Relaxed structures from a DFT study of amorphous Mo65P35; melt-quenched

They can include metastable forms, forms that only their symmetry keeps from distorting, and reference structures, such as a clean host or a free molecule. Many lattices were held, and may come from another functional. Learned potentials proposed many of the starting structures, and made any amorphous part.

A cell of the glass (91 Mo and 49 P atoms), relaxed in PBEsol with its volume free:
140
Lattice="12.6722 0 0 0 12.6722 0 0 0 12.6722" pbc="T T T"
P 6.889 10.52 0.049
P 9.746 12.122 0.029
P 9.48 4.254 0.135
Mo 7.181 8.168 0.09
Mo 1.969 0.034 0.31
P 0.68 4.743 0.251
Mo 5.117 12.137 0.277
Mo 9.097 1.855 0.384
Mo 6.863 3.643 0.373
P 3.202 10.686 0.4
Mo 11.906 11.119 0.377
Mo 0.701 7.157 0.505
P 6.701 1.244 0.737
Mo 5.14 6.234 0.678
P 9.55 8.005 0.976
Mo 11.758 3.224 1.074
P 4.541 3.936 1.204
Mo 11.018 6.015 1.188
P 0.269 1.146 1.489
Mo 8.267 5.942 1.545
Mo 3.075 8.546 1.529
Mo 2.18 2.862 1.619
P 0.851 9.515 1.563
Mo 2.587 5.749 1.667
Mo 7.891 11.961 1.714
P 3.651 0.946 1.85
Mo 10.542 0.664 2.18
Mo 5.748 9.913 2.18
P 6.51 7.58 2.345
Mo 11.41 8.727 2.347
Mo 9.799 3.699 2.638
P 10.401 10.903 2.721
Mo 3.034 11.282 2.719
Mo 0.224 11.669 2.749
P 7.33 4.115 2.801
Mo 8.464 9.171 2.852
Mo 7.83 1.758 3.019
Mo 5.495 0.191 3.121
P 11.91 4.922 3.068
Mo 4.356 7.088 3.317
Mo 1.394 7.166 3.436
Mo 4.28 4.41 3.512
Mo 0.133 1.977 3.699
Mo 1.418 4.561 3.849
P 4.003 9.415 3.796
P 5.699 2.488 3.891
Mo 9.98 6.339 3.949
P 7.146 11.07 3.935
P 2.609 2.493 3.98
Mo 7.011 6.019 4.143
P 10.055 1.801 4.316
P 1.474 10.362 4.415
Mo 2.215 0.168 4.536
P 11.918 7.909 4.452
Mo 9.193 12.107 4.468
Mo 6.248 8.738 4.903
Mo 11.646 10.418 4.879
P 12.357 0.076 5.01
Mo 8.62 3.851 5.019
P 8.56 8.034 5.012
Mo 4.945 11.322 5.007
Mo 11.382 3.754 5.118
Mo 3.328 8.029 5.624
Mo 7.104 1.516 5.718
Mo 4.344 1.695 5.707
Mo 3.026 5.536 5.653
Mo 5.756 4.201 5.831
P 5.29 6.594 5.82
Mo 0.121 6.135 5.929
P 0.97 3.782 6.038
P 9.531 10.396 6.149
Mo 0.844 8.782 6.207
P 10.389 5.495 6.403
Mo 8.097 6.074 6.529
Mo 10.583 7.986 6.505
P 3.327 12.361 6.547
Mo 1.038 11.432 6.57
Mo 0.078 1.76 6.803
P 6.32 10.331 6.809
P 8.703 0.118 6.902
Mo 9.941 2.246 6.922
Mo 10.985 12.225 6.983
P 3.681 3.398 7.201
P 7.74 3.651 7.248
Mo 8.139 8.889 7.45
P 2.874 9.689 7.385
P 11.688 9.912 7.535
P 5.603 0.701 7.623
Mo 5.144 8.413 7.681
Mo 11.797 4.275 7.99
Mo 1.867 4.863 7.978
Mo 2.514 7.253 7.985
Mo 4.857 5.492 8.091
Mo 4.58 11.211 8.234
P 6.851 6.958 8.338
Mo 12.571 7.098 8.341
Mo 2.47 0.662 8.491
Mo 5.756 2.941 8.454
P 0.194 12.555 8.476
Mo 7.294 11.845 8.556
Mo 9.879 6.318 8.695
Mo 8.086 1.655 8.925
Mo 0.99 9.893 8.979
P 9.742 3.733 9.155
Mo 11.404 1.641 9.3
P 0.756 3.013 9.269
Mo 7.634 4.985 9.406
Mo 10.644 8.793 9.466
P 8.66 10.176 9.518
Mo 3.208 3.086 9.643
Mo 3.512 9.049 9.74
P 3.378 5.651 9.949
Mo 5.23 0.515 10.092
Mo 7.909 7.952 10.144
Mo 10.285 11.857 10.132
P 1.358 7.827 10.223
Mo 6.144 10.146 10.366
Mo 0.88 5.334 10.518
Mo 5.441 7.189 10.459
P 11.543 6.575 10.571
P 11.995 10.27 10.745
Mo 3.36 11.355 10.671
Mo 0.619 12.314 10.683
P 2.791 0.992 10.838
P 9.494 1.413 10.788
P 6.582 2.423 10.765
Mo 5.311 4.427 10.878
Mo 11.216 3.941 11.089
Mo 7.654 12.499 11.364
Mo 0.993 2.471 11.599
Mo 9.425 6.516 11.569
P 7.098 5.847 11.77
Mo 3.041 7.161 11.827
Mo 1.432 9.65 11.844
Mo 9.135 9.87 11.93
Mo 11.583 1.038 12.113
Mo 2.998 4.493 12.085
Mo 11.464 8.437 12.244
Mo 4.76 9.145 12.241
Mo 4.331 2.109 12.344

A cell of the glass (91 Mo and 49 P atoms), relaxed in PBEsol with its volume free:
140
Lattice="12.6602 0 0 0 12.6602 0 0 0 12.6602" pbc="T T T"
Mo 8.993 2.794 0.195
Mo 3.581 4.538 0.686
Mo 5.842 6.053 0.727
Mo 7.298 9.55 0.71
Mo 10.459 9.48 0.838
Mo 0.12 10.718 0.827
Mo 8.862 7.002 0.936
P 2.479 11.814 0.916
P 10.681 12.017 0.873
P 1.434 3.256 0.963
Mo 3.223 7.552 1.068
Mo 4.427 10.468 1.146
P 11.203 3.069 1.305
Mo 0.322 7.913 1.309
P 4.907 2.558 1.364
Mo 0.99 0.929 1.617
Mo 7.201 1.695 1.737
P 5.434 8.277 1.677
Mo 11.21 5.322 1.899
Mo 1.375 5.433 1.932
P 6.237 11.951 1.851
Mo 8.01 4.622 1.985
Mo 8.597 11.66 2.208
Mo 4.073 0.558 2.432
P 10.799 7.635 2.432
Mo 10.794 1.081 2.46
Mo 1.943 9.788 2.515
P 12.221 11.843 2.815
Mo 3.064 3.266 2.945
Mo 7.097 7.136 3.028
Mo 8.99 9.129 3.022
Mo 4.029 5.957 3.149
Mo 0.268 3.096 3.192
P 6.09 4.879 3.31
P 1.917 7.398 3.284
Mo 9.611 3.37 3.401
Mo 6.435 9.961 3.379
Mo 12.099 9.51 3.535
P 8.718 1.059 3.649
Mo 3.965 8.783 3.615
P 2.195 1.192 3.774
P 4.324 11.237 3.878
Mo 9.437 6.234 4.012
P 5.051 2.062 4.141
Mo 12.377 6.765 4.118
Mo 6.474 0.148 4.187
P 11.439 4.638 4.349
Mo 10.274 11.652 4.278
Mo 7.266 3.048 4.41
P 1.283 10.957 4.531
Mo 0.156 0.503 4.62
Mo 1.752 5.154 4.684
P 5.795 7.989 4.863
P 7.958 11.074 4.902
P 10.272 9.401 5.001
Mo 4.464 4.02 5.27
Mo 1.503 8.619 5.349
Mo 3.926 0.434 5.492
Mo 11.255 2.559 5.53
Mo 6.7 5.84 5.507
Mo 8.051 8.486 5.513
Mo 1.784 2.644 5.665
Mo 3.656 6.736 5.715
Mo 8.743 0.895 6.039
P 3.756 9.354 6.087
P 10.973 0.223 6.188
Mo 5.473 11.073 6.231
P 9.008 6.432 6.432
Mo 11.269 7.915 6.409
Mo 12.215 10.753 6.361
Mo 8.67 3.731 6.512
Mo 6.162 1.593 6.686
Mo 11.274 5.198 6.729
Mo 9.393 10.695 6.828
Mo 2.21 11.23 6.792
P 2.66 4.608 6.907
P 6.206 3.989 6.996
Mo 1.007 6.405 7.102
Mo 5.613 8.054 7.205
P 0.098 3.386 7.315
P 2.516 1.008 7.37
Mo 0.199 0.876 7.524
P 0.533 8.86 7.603
P 7.235 9.741 7.58
Mo 4.093 2.82 7.974
Mo 4.574 5.611 8.067
Mo 2.842 8.364 8.073
Mo 7.29 12.107 8.098
P 8.233 1.881 8.187
Mo 7.43 5.808 8.236
Mo 9.157 8.16 8.245
Mo 10.575 2.701 8.301
Mo 4.495 12.588 8.325
Mo 10.555 12.415 8.479
P 9.715 4.968 8.603
Mo 11.321 9.667 8.782
P 2.99 10.698 8.953
Mo 5.337 10.202 9.209
P 9.127 10.597 9.307
Mo 0.62 11.282 9.325
P 1.261 3.616 9.369
P 1.787 5.977 9.409
P 4.74 7.676 9.454
Mo 2.057 1.401 9.732
Mo 6.433 1.533 9.737
P 5.532 3.756 9.719
P 11.129 7.409 9.733
Mo 7.147 8.335 9.659
P 12.243 0.788 9.927
Mo 11.919 5.079 9.863
Mo 8.179 3.676 10.133
P 1.703 8.515 10.239
Mo 9.286 1.119 10.296
P 4.253 1.147 10.467
Mo 3.278 4.258 10.532
Mo 9.015 6.365 10.529
Mo 6.019 5.897 10.582
P 10.548 3.249 10.77
Mo 7.527 11.545 10.775
Mo 10.826 11.469 11.145
Mo 3.32 11.639 11.103
Mo 9.322 9.029 11.197
Mo 12.269 9.035 11.311
Mo 0.487 2.78 11.5
P 5.53 10.744 11.606
P 3.894 6.278 11.736
Mo 0.933 12.438 11.733
Mo 1.488 6.594 11.768
Mo 5.021 8.429 11.777
P 7.522 1.186 11.904
P 7.302 7.618 11.93
Mo 6.041 3.36 12.126
Mo 11.256 1.395 12.242
P 7.952 4.943 12.236
Mo 11.113 6.885 12.163
Mo 2.179 9.506 12.312
Mo 5.416 0.402 12.485
Mo 3.07 1.796 12.503
P 12.563 4.993 12.522
P 8.858 11.173 12.578

A cell of the glass (91 Mo and 49 P atoms), relaxed in PBEsol with its volume free:
140
Lattice="12.6664 0 0 0 12.6664 0 0 0 12.6664" pbc="T T T"
P 5.994 0.991 0.232
Mo 7.509 8.079 0.287
P 12.082 5.848 0.35
Mo 3.419 8.651 0.352
Mo 1.767 10.848 0.359
P 2.811 2.891 0.671
Mo 3.695 5.371 0.867
Mo 6.96 5.305 1.045
P 9.198 6.458 1.123
Mo 8.472 0.692 1.174
Mo 6.992 11.105 1.217
Mo 11.718 0.76 1.316
P 8.214 3.133 1.355
Mo 0.659 8.233 1.41
P 5.408 9.416 1.423
Mo 11.819 10.499 1.567
Mo 12.109 3.789 1.746
Mo 4.327 11.537 1.861
Mo 2.114 0.602 2.037
Mo 1.443 5.772 1.967
P 10.962 8.391 2.073
Mo 4.592 1.718 2.222
Mo 5.33 7.226 2.183
P 8.215 9.47 2.209
P 9.88 11.781 2.185
P 5.214 4.04 2.457
P 2.913 7.75 2.506
P 6.383 0.247 2.562
Mo 10.084 2.235 2.773
Mo 9.266 4.746 2.815
Mo 11.631 6.202 2.813
Mo 2.028 10.095 2.907
P 0.424 11.939 2.882
Mo 2.429 3.485 2.985
Mo 7.952 7.305 3.061
Mo 0.231 2.122 3.486
Mo 7.238 2.313 3.566
Mo 3.695 5.704 3.763
Mo 9.861 9.585 3.843
Mo 6.172 9.775 3.758
Mo 8.108 11.881 3.891
P 3.958 10.77 4.081
P 3.087 1.324 4.188
P 11.275 3.907 4.185
Mo 6.693 4.92 4.163
Mo 1.155 7.549 4.159
Mo 11.127 12.408 4.178
P 6 7.248 4.461
Mo 12.439 9.889 4.485
Mo 5.231 0.128 4.629
P 11.352 7.714 4.646
P 9.262 1.186 4.703
Mo 0.759 4.981 4.697
Mo 3.882 8.405 4.728
Mo 4.666 3.074 4.904
P 8.716 5.986 4.896
Mo 1.421 12.37 5.042
Mo 9.076 3.559 5.412
P 7.871 9.988 5.512
P 12.382 1.322 5.588
P 2.893 4.628 5.797
Mo 10.858 5.606 5.913
Mo 1.858 2.51 5.986
Mo 9.29 8.034 6.018
Mo 1.745 9.677 5.998
Mo 7.286 1.152 6.063
Mo 10.044 10.954 6.124
Mo 5.031 5.871 6.224
Mo 3.856 11.234 6.449
P 12.35 11.292 6.45
Mo 6.326 8.374 6.466
Mo 2.502 6.92 6.561
Mo 12.607 7.632 6.709
Mo 10.333 1.164 6.833
Mo 6.405 11.536 6.812
Mo 6.406 3.409 6.87
P 2.549 0.447 7.051
Mo 7.771 5.826 7.081
P 4.027 8.945 7.138
Mo 4.674 1.432 7.279
P 12.364 2.555 7.483
Mo 0.671 4.782 7.455
P 8.602 2.587 7.624
P 10.691 9.069 7.723
P 8.735 12.343 7.873
Mo 10.54 3.976 8.046
Mo 8.372 9.866 8.027
Mo 3.486 4.199 8.101
P 1.252 9.044 8.233
Mo 1.26 11.552 8.25
P 11.582 6.243 8.253
P 5.776 5.171 8.478
Mo 4.512 7.18 8.633
Mo 1.688 1.9 8.723
P 6.969 7.946 8.745
Mo 11.023 11.439 8.652
Mo 6.885 1.097 8.927
Mo 9.311 6.807 8.857
Mo 1.731 6.823 9.059
P 6.426 10.72 9.131
Mo 4.081 11.146 9.082
Mo 8.012 4.043 9.346
Mo 12.018 8.393 9.615
P 12.472 0.453 9.653
P 4.434 0.89 9.742
Mo 9.768 1.449 9.685
Mo 5.422 3.242 9.837
P 1.598 4.483 9.77
Mo 12.378 2.906 10.073
Mo 8.501 11.662 10.222
Mo 2.116 9.638 10.371
P 10.137 3.871 10.472
Mo 11.81 5.692 10.53
Mo 6.61 6.294 10.5
P 10.445 10.059 10.516
Mo 2.189 12.45 10.498
Mo 8.608 8.538 10.602
P 3.351 7.66 10.688
Mo 5.375 9.018 10.705
Mo 3.029 2.691 10.829
Mo 3.717 5.32 10.861
Mo 5.845 12.006 11.139
Mo 7.554 1.753 11.279
Mo 9.07 5.772 11.484
Mo 12.142 11.541 11.51
P 7.161 4.121 11.603
P 7.276 10.22 11.721
Mo 1.233 7.009 11.774
P 3.835 10.803 11.755
P 9.989 0.271 11.883
P 0.195 9.291 11.906
Mo 1.223 4.4 12.184
Mo 3.581 0.649 12.446
P 12.447 2.505 12.413
P 5.275 6.918 12.381
Mo 10.78 7.828 12.415
Mo 10.065 2.585 12.514
P 1.014 0.432 12.567
Mo 5.126 3.273 12.591
Mo 9.514 10.552 12.657
